Relaxed structures from a DFT study of the ligand transfer F* + SiCl4 → Cl* + SiFCl3, which hands Cl to a top In atom (originally bonded to 6 F) on InF3(01-12)

They can include metastable forms and reference structures, such as a clean host or a free molecule. Learned potentials proposed many of the starting structures, and made any amorphous part.

A slab (Cl4F72In24Si), relaxed in r2SCAN+rVV10 with the first 24 atoms held:
101
Lattice="11.4597 0 0 5.7299 10.2496 0 0 0 27.5" pbc="T T F"
F 4.925 1.24 6.003
F 10.655 1.24 6.003
F 7.801 6.435 6
F 13.531 6.436 6
F 10.554 8.828 6.565
F 16.284 8.828 6.565
F 7.689 9.105 6.56
F 13.419 9.105 6.56
F 5.389 3.709 6.727
F 11.118 3.709 6.727
F 2.524 3.971 6.723
F 8.254 3.971 6.723
In 0.406 0.037 7.272
In 6.136 0.037 7.272
F 1.966 1.437 7.312
F 7.696 1.437 7.312
In 3.796 2.465 7.317
In 9.526 2.465 7.317
In 6.662 5.218 7.319
In 12.392 5.218 7.319
F 4.825 6.239 7.313
F 10.555 6.239 7.314
In 9 7.645 7.278
In 14.73 7.645 7.277
F 4.731 0.996 8.483
F 10.458 0.992 8.482
F 7.559 6.719 8.464
F 13.291 6.716 8.463
F 9.626 8.379 9.121
F 15.356 8.361 9.133
F 6.769 9.58 9.123
F 12.503 9.579 9.12
F 3.714 3.338 9.2
F 9.445 3.329 9.204
F 6.611 4.312 9.193
F 12.348 4.305 9.188
F 5.836 6.763 10.538
F 11.565 6.761 10.506
F 3.004 0.869 10.609
F 8.742 0.866 10.623
F 8.779 5.909 10.626
F 14.516 5.91 10.629
F 5.95 1.76 10.713
F 11.679 1.758 10.721
In 4.083 2.563 11.106
In 9.819 2.564 11.117
In 6.933 5.101 11.108
In 12.667 5.109 11.098
In 9.788 7.65 11.079
In 15.517 7.651 11.105
In 6.938 10.23 11.1
In 12.668 10.234 11.095
F 7.929 8.458 11.493
F 13.655 8.461 11.501
F 5.087 4.296 11.598
F 10.82 4.306 11.583
F 10.867 9.349 11.565
F 16.596 9.352 11.579
F 8.038 3.444 11.678
F 2.306 3.451 11.681
F 7.242 5.873 13.026
F 12.98 5.901 13.013
F 4.41 6.889 13.022
F 10.182 6.883 12.981
F 1.388 0.648 13.073
F 7.104 0.634 13.073
F 4.24 1.832 13.066
F 9.963 1.857 13.091
F 12.038 3.488 13.749
F 9.178 9.241 13.709
F 14.906 9.24 13.737
F 6.341 3.463 13.754
F 6.197 8.754 14.783
In 4.865 2.551 14.912
In 10.611 2.556 14.943
F 3.317 3.968 14.888
In 7.214 4.975 14.908
In 12.944 4.992 14.882
In 4.354 7.756 14.915
In 10.096 7.752 14.863
F 11.928 8.759 14.869
In 7.742 10.16 14.913
In 13.469 10.181 14.92
F 9.056 3.968 14.972
F 8.481 6.532 15.386
F 5.62 6.225 15.484
F 11.344 6.228 15.481
F 14.216 6.502 15.478
F 6.172 1.088 15.639
F 3.306 1.38 15.634
F 11.903 1.067 15.65
F 9.056 1.376 15.657
F 6.037 3.751 16.202
F 11.827 3.76 16.215
F 8.952 8.962 16.189
F 14.636 8.969 16.206
Cl 5.733 8.344 17.915
Cl 7.573 5.592 18.215
Cl 4.248 5.431 18.398
Si 5.881 6.531 18.823
Cl 6.006 6.826 20.818

A slab (Cl4F72In24Si), relaxed in r2SCAN+rVV10 with the first 24 atoms held:
101
Lattice="11.4597 0 0 5.7299 10.2496 0 0 0 27.5" pbc="T T F"
F 4.925 1.24 6.003
F 10.655 1.24 6.003
F 7.801 6.435 6
F 13.531 6.436 6
F 10.554 8.828 6.565
F 16.284 8.828 6.565
F 7.689 9.105 6.56
F 13.419 9.105 6.56
F 5.389 3.709 6.727
F 11.118 3.709 6.727
F 2.524 3.971 6.723
F 8.254 3.971 6.723
In 0.406 0.037 7.272
In 6.136 0.037 7.272
F 1.966 1.437 7.312
F 7.696 1.437 7.312
In 3.796 2.465 7.317
In 9.526 2.465 7.317
In 6.662 5.218 7.319
In 12.392 5.218 7.319
F 4.825 6.239 7.313
F 10.555 6.239 7.314
In 9 7.645 7.278
In 14.73 7.645 7.277
F 4.728 0.993 8.482
F 10.457 0.992 8.482
F 7.559 6.719 8.463
F 13.29 6.717 8.463
F 9.632 8.37 9.124
F 15.361 8.367 9.127
F 6.769 9.587 9.126
F 12.5 9.577 9.12
F 3.715 3.333 9.203
F 9.443 3.327 9.205
F 6.616 4.307 9.189
F 12.351 4.304 9.187
F 5.837 6.756 10.523
F 11.569 6.757 10.516
F 3.01 0.862 10.621
F 8.741 0.861 10.63
F 8.786 5.901 10.619
F 14.521 5.902 10.619
F 5.953 1.754 10.711
F 11.682 1.751 10.723
In 4.089 2.559 11.109
In 9.82 2.56 11.116
In 6.939 5.102 11.103
In 12.672 5.103 11.098
In 9.79 7.643 11.085
In 15.519 7.646 11.091
In 6.942 10.226 11.111
In 12.667 10.226 11.096
F 7.925 8.445 11.477
F 13.653 8.448 11.477
F 5.095 4.296 11.59
F 10.824 4.303 11.577
F 10.868 9.338 11.581
F 16.6 9.34 11.587
F 2.313 3.448 11.686
F 8.041 3.447 11.684
F 7.255 5.897 13.018
F 12.994 5.9 13.011
F 4.43 6.866 13
F 10.164 6.862 12.991
F 1.398 0.626 13.086
F 7.094 0.625 13.075
F 4.257 1.836 13.07
F 9.979 1.854 13.084
F 6.331 3.482 13.748
F 12.036 3.494 13.744
F 9.137 9.195 13.716
F 14.864 9.201 13.709
F 6.187 8.754 14.815
In 4.88 2.555 14.919
In 10.599 2.573 14.941
F 3.332 3.972 14.898
F 9.055 3.991 14.933
In 7.207 4.994 14.891
In 12.951 4.986 14.879
In 4.35 7.743 14.88
In 10.083 7.728 14.874
F 11.918 8.747 14.881
In 7.74 10.151 14.943
In 13.459 10.159 14.918
F 5.621 6.244 15.504
F 11.344 6.216 15.474
F 8.468 6.518 15.477
F 14.212 6.507 15.473
F 6.174 1.086 15.645
F 11.907 1.098 15.627
F 3.318 1.377 15.62
F 9.016 1.393 15.593
F 6.068 3.77 16.207
F 11.83 3.768 16.21
F 8.996 8.97 16.198
F 14.693 8.981 16.195
Cl 6.361 9.229 18.019
Cl 10.223 1.702 18.431
Cl 2.067 1.892 18.594
Si 0.456 0.751 18.999
Cl 0.361 0.375 20.982

A slab (Cl4F72In24Si), relaxed in r2SCAN+rVV10 with the first 24 atoms held:
101
Lattice="11.4597 0 0 5.7299 10.2496 0 0 0 27.5" pbc="T T F"
F 4.925 1.24 6.003
F 10.655 1.24 6.003
F 7.801 6.435 6
F 13.531 6.436 6
F 10.554 8.828 6.565
F 16.284 8.828 6.565
F 7.689 9.105 6.56
F 13.419 9.105 6.56
F 5.389 3.709 6.727
F 11.118 3.709 6.727
F 2.524 3.971 6.723
F 8.254 3.971 6.723
In 0.406 0.037 7.272
In 6.136 0.037 7.272
F 1.966 1.437 7.312
F 7.696 1.437 7.312
In 3.796 2.465 7.317
In 9.526 2.465 7.317
In 6.662 5.218 7.319
In 12.392 5.218 7.319
F 4.825 6.239 7.313
F 10.555 6.239 7.314
In 9 7.645 7.278
In 14.73 7.645 7.277
F 4.729 0.994 8.483
F 10.458 0.994 8.483
F 7.561 6.718 8.464
F 13.289 6.719 8.463
F 9.631 8.373 9.123
F 15.36 8.37 9.126
F 6.767 9.585 9.126
F 12.498 9.582 9.124
F 3.714 3.328 9.205
F 9.441 3.329 9.204
F 6.616 4.305 9.188
F 12.349 4.305 9.188
F 5.834 6.755 10.517
F 11.566 6.756 10.512
F 3.01 0.86 10.62
F 8.739 0.86 10.628
F 8.784 5.901 10.621
F 14.517 5.902 10.618
F 5.95 1.752 10.721
F 11.679 1.75 10.724
In 4.086 2.557 11.114
In 9.816 2.56 11.112
In 6.936 5.101 11.1
In 12.668 5.103 11.1
In 9.788 7.643 11.082
In 15.518 7.644 11.088
In 6.94 10.225 11.108
In 12.667 10.226 11.104
F 7.924 8.445 11.477
F 13.653 8.447 11.478
F 5.091 4.296 11.587
F 10.82 4.301 11.577
F 10.869 9.337 11.584
F 16.6 9.337 11.587
F 2.309 3.447 11.685
F 8.038 3.446 11.683
F 7.246 5.895 13.014
F 12.99 5.901 13.013
F 4.423 6.863 12.996
F 10.175 6.866 12.986
F 1.401 0.638 13.079
F 7.101 0.624 13.085
F 4.25 1.835 13.079
F 9.965 1.847 13.082
F 12.038 3.498 13.738
F 9.139 9.202 13.714
F 14.865 9.206 13.714
F 6.323 3.481 13.75
F 6.186 8.756 14.784
In 4.875 2.555 14.929
In 10.6 2.574 14.926
F 3.33 3.974 14.893
F 9.049 3.985 14.918
In 7.206 4.995 14.888
In 12.951 4.988 14.882
In 4.353 7.741 14.875
In 10.096 7.736 14.866
F 11.93 8.756 14.892
In 7.734 10.158 14.936
In 13.475 10.172 14.933
F 8.472 6.525 15.447
F 5.623 6.245 15.5
F 11.347 6.22 15.479
F 14.212 6.509 15.475
F 11.894 1.093 15.615
F 3.308 1.382 15.638
F 9.043 1.391 15.642
F 6.182 1.093 15.652
F 6.068 3.772 16.209
F 11.82 3.764 16.206
F 9.005 8.98 16.185
F 14.714 8.981 16.2
Cl 6.438 9.176 17.964
Cl 8.928 7.081 18.712
Cl 3.613 0.115 19.024
Si 8.037 8.834 19.179
Cl 7.35 8.73 21.079
